Relaxed structures: Ba2AlGaSn2H2

A uniaxial stress strained Ba2AlGaSn2H2 along [0001]. Positive strain is tensile. The atoms and the rest of the lattice relaxed, so that the only stress is the imposed one.

Ba2AlGaSn2H2 (P3m1), relaxed in r2SCAN (VASP):
{"group": "P3m1", "cell": {"a": 4.579, "c": 21.46}, "sites": [["Al", "1b", "1/3", "2/3", 0.6089], ["Al", "1b", "1/3", "2/3", 0.8593], ["Ba", "1a", 0, 0, 0.001], ["Ba", "1a", 0, 0, 0.2507], ["Ba", "1a", 0, 0, 0.5006], ["Ba", "1a", 0, 0, 0.7509], ["Ga", "1b", "1/3", "2/3", 0.1056], ["Ga", "1b", "1/3", "2/3", 0.3554], ["H", "1b", "1/3", "2/3", 0.0258], ["H", "1b", "1/3", "2/3", 0.2755], ["H", "1b", "1/3", "2/3", 0.5288], ["H", "1b", "1/3", "2/3", 0.7792], ["Sn", "1c", "2/3", "1/3", 0.1366], ["Sn", "1c", "2/3", "1/3", 0.3866], ["Sn", "1c", "2/3", "1/3", 0.6363], ["Sn", "1c", "2/3", "1/3", 0.8864]]}

Ba2AlGaSn2H2 (P3m1), relaxed in PBEsol (GPAW):
{"group": "P3m1", "cell": {"a": 4.558, "c": 20.78}, "sites": [["Al", "1b", "1/3", "2/3", 0.6107], ["Al", "1b", "1/3", "2/3", 0.8609], ["Ba", "1a", 0, 0, 0.0016], ["Ba", "1a", 0, 0, 0.2515], ["Ba", "1a", 0, 0, 0.502], ["Ba", "1a", 0, 0, 0.7522], ["Ga", "1b", "1/3", "2/3", 0.1065], ["Ga", "1b", "1/3", "2/3", 0.3567], ["H", "1b", "1/3", "2/3", 0.0212], ["H", "1b", "1/3", "2/3", 0.2715], ["H", "1b", "1/3", "2/3", 0.5268], ["H", "1b", "1/3", "2/3", 0.7769], ["Sn", "1c", "2/3", "1/3", 0.137], ["Sn", "1c", "2/3", "1/3", 0.3875], ["Sn", "1c", "2/3", "1/3", 0.6376], ["Sn", "1c", "2/3", "1/3", 0.8872]]}

Ba2AlGaSn2H2 (P3m1), +0.75% uniaxial strain along [0001], relaxed in r2SCAN (VASP):
{"group": "P3m1", "cell": {"a": 4.573, "c": 21.622}, "sites": [["Al", "1b", "1/3", "2/3", 0.6087], ["Al", "1b", "1/3", "2/3", 0.8591], ["Ba", "1a", 0, 0, 0.0009], ["Ba", "1a", 0, 0, 0.2507], ["Ba", "1a", 0, 0, 0.5006], ["Ba", "1a", 0, 0, 0.7509], ["Ga", "1b", "1/3", "2/3", 0.1054], ["Ga", "1b", "1/3", "2/3", 0.3553], ["H", "1b", "1/3", "2/3", 0.026], ["H", "1b", "1/3", "2/3", 0.2759], ["H", "1b", "1/3", "2/3", 0.5291], ["H", "1b", "1/3", "2/3", 0.7794], ["Sn", "1c", "2/3", "1/3", 0.1365], ["Sn", "1c", "2/3", "1/3", 0.3864], ["Sn", "1c", "2/3", "1/3", 0.6362], ["Sn", "1c", "2/3", "1/3", 0.8863]]}

Ba2AlGaSn2H2 (P3m1), +0.75% uniaxial strain along [0001], relaxed in PBEsol (GPAW):
{"group": "P3m1", "cell": {"a": 4.552, "c": 20.936}, "sites": [["Al", "1b", "1/3", "2/3", 0.6104], ["Al", "1b", "1/3", "2/3", 0.8605], ["Ba", "1a", 0, 0, 0.0015], ["Ba", "1a", 0, 0, 0.2515], ["Ba", "1a", 0, 0, 0.502], ["Ba", "1a", 0, 0, 0.7522], ["Ga", "1b", "1/3", "2/3", 0.1064], ["Ga", "1b", "1/3", "2/3", 0.3565], ["H", "1b", "1/3", "2/3", 0.0216], ["H", "1b", "1/3", "2/3", 0.2719], ["H", "1b", "1/3", "2/3", 0.527], ["H", "1b", "1/3", "2/3", 0.7772], ["Sn", "1c", "2/3", "1/3", 0.137], ["Sn", "1c", "2/3", "1/3", 0.3874], ["Sn", "1c", "2/3", "1/3", 0.6375], ["Sn", "1c", "2/3", "1/3", 0.8871]]}

Ba2AlGaSn2H2 (P3m1), +1.5% uniaxial strain along [0001], relaxed in r2SCAN (VASP):
{"group": "P3m1", "cell": {"a": 4.568, "c": 21.783}, "sites": [["Al", "1b", "1/3", "2/3", 0.6086], ["Al", "1b", "1/3", "2/3", 0.8588], ["Ba", "1a", 0, 0, 0.0009], ["Ba", "1a", 0, 0, 0.2507], ["Ba", "1a", 0, 0, 0.5007], ["Ba", "1a", 0, 0, 0.7509], ["Ga", "1b", "1/3", "2/3", 0.1053], ["Ga", "1b", "1/3", "2/3", 0.3551], ["H", "1b", "1/3", "2/3", 0.0263], ["H", "1b", "1/3", "2/3", 0.2762], ["H", "1b", "1/3", "2/3", 0.5294], ["H", "1b", "1/3", "2/3", 0.7796], ["Sn", "1c", "2/3", "1/3", 0.1363], ["Sn", "1c", "2/3", "1/3", 0.3863], ["Sn", "1c", "2/3", "1/3", 0.6362], ["Sn", "1c", "2/3", "1/3", 0.8862]]}

Ba2AlGaSn2H2 (P3m1), +1.5% uniaxial strain along [0001], relaxed in PBEsol (GPAW):
{"group": "P3m1", "cell": {"a": 4.547, "c": 21.092}, "sites": [["Al", "1b", "1/3", "2/3", 0.6101], ["Al", "1b", "1/3", "2/3", 0.8602], ["Ba", "1a", 0, 0, 0.0015], ["Ba", "1a", 0, 0, 0.2515], ["Ba", "1a", 0, 0, 0.502], ["Ba", "1a", 0, 0, 0.7521], ["Ga", "1b", "1/3", "2/3", 0.1062], ["Ga", "1b", "1/3", "2/3", 0.3563], ["H", "1b", "1/3", "2/3", 0.0221], ["H", "1b", "1/3", "2/3", 0.2723], ["H", "1b", "1/3", "2/3", 0.5273], ["H", "1b", "1/3", "2/3", 0.7774], ["Sn", "1c", "2/3", "1/3", 0.1369], ["Sn", "1c", "2/3", "1/3", 0.3872], ["Sn", "1c", "2/3", "1/3", 0.6374], ["Sn", "1c", "2/3", "1/3", 0.887]]}

Ba2AlGaSn2H2 (P3m1), +2.25% uniaxial strain along [0001], relaxed in r2SCAN (VASP):
{"group": "P3m1", "cell": {"a": 4.564, "c": 21.944}, "sites": [["Al", "1b", "1/3", "2/3", 0.6084], ["Al", "1b", "1/3", "2/3", 0.8586], ["Ba", "1a", 0, 0, 0.0009], ["Ba", "1a", 0, 0, 0.2507], ["Ba", "1a", 0, 0, 0.5008], ["Ba", "1a", 0, 0, 0.7509], ["Ga", "1b", "1/3", "2/3", 0.1052], ["Ga", "1b", "1/3", "2/3", 0.3549], ["H", "1b", "1/3", "2/3", 0.0267], ["H", "1b", "1/3", "2/3", 0.2764], ["H", "1b", "1/3", "2/3", 0.5297], ["H", "1b", "1/3", "2/3", 0.7799], ["Sn", "1c", "2/3", "1/3", 0.1362], ["Sn", "1c", "2/3", "1/3", 0.3861], ["Sn", "1c", "2/3", "1/3", 0.6361], ["Sn", "1c", "2/3", "1/3", 0.8861]]}

Ba2AlGaSn2H2 (P3m1), +2.25% uniaxial strain along [0001], relaxed in PBEsol (GPAW):
{"group": "P3m1", "cell": {"a": 4.542, "c": 21.248}, "sites": [["Al", "1b", "1/3", "2/3", 0.6098], ["Al", "1b", "1/3", "2/3", 0.8599], ["Ba", "1a", 0, 0, 0.0015], ["Ba", "1a", 0, 0, 0.2515], ["Ba", "1a", 0, 0, 0.502], ["Ba", "1a", 0, 0, 0.7521], ["Ga", "1b", "1/3", "2/3", 0.1061], ["Ga", "1b", "1/3", "2/3", 0.3562], ["H", "1b", "1/3", "2/3", 0.0225], ["H", "1b", "1/3", "2/3", 0.2727], ["H", "1b", "1/3", "2/3", 0.5275], ["H", "1b", "1/3", "2/3", 0.7776], ["Sn", "1c", "2/3", "1/3", 0.1368], ["Sn", "1c", "2/3", "1/3", 0.3871], ["Sn", "1c", "2/3", "1/3", 0.6373], ["Sn", "1c", "2/3", "1/3", 0.887]]}

Ba2AlGaSn2H2 (P3m1), +2.25% uniaxial strain along [0001], other dimensions held, relaxed in r2SCAN (VASP):
{"group": "P3m1", "cell": {"a": 4.578, "c": 21.944}, "sites": [["Al", "1b", "1/3", "2/3", 0.6084], ["Al", "1b", "1/3", "2/3", 0.8586], ["Ba", "1a", 0, 0, 0.0009], ["Ba", "1a", 0, 0, 0.2507], ["Ba", "1a", 0, 0, 0.5008], ["Ba", "1a", 0, 0, 0.7509], ["Ga", "1b", "1/3", "2/3", 0.1052], ["Ga", "1b", "1/3", "2/3", 0.355], ["H", "1b", "1/3", "2/3", 0.0267], ["H", "1b", "1/3", "2/3", 0.2764], ["H", "1b", "1/3", "2/3", 0.5297], ["H", "1b", "1/3", "2/3", 0.7799], ["Sn", "1c", "2/3", "1/3", 0.1362], ["Sn", "1c", "2/3", "1/3", 0.3861], ["Sn", "1c", "2/3", "1/3", 0.6361], ["Sn", "1c", "2/3", "1/3", 0.8861]]}

Ba2AlGaSn2H2 (P3m1), +2.25% uniaxial strain along [0001], other dimensions held, relaxed in PBEsol (GPAW):
{"group": "P3m1", "cell": {"a": 4.558, "c": 21.248}, "sites": [["Al", "1b", "1/3", "2/3", 0.61], ["Al", "1b", "1/3", "2/3", 0.86], ["Ba", "1a", 0, 0, 0.0014], ["Ba", "1a", 0, 0, 0.2515], ["Ba", "1a", 0, 0, 0.5021], ["Ba", "1a", 0, 0, 0.752], ["Ga", "1b", "1/3", "2/3", 0.106], ["Ga", "1b", "1/3", "2/3", 0.3562], ["H", "1b", "1/3", "2/3", 0.0224], ["H", "1b", "1/3", "2/3", 0.2727], ["H", "1b", "1/3", "2/3", 0.5276], ["H", "1b", "1/3", "2/3", 0.7776], ["Sn", "1c", "2/3", "1/3", 0.1367], ["Sn", "1c", "2/3", "1/3", 0.3872], ["Sn", "1c", "2/3", "1/3", 0.6373], ["Sn", "1c", "2/3", "1/3", 0.8869]]}
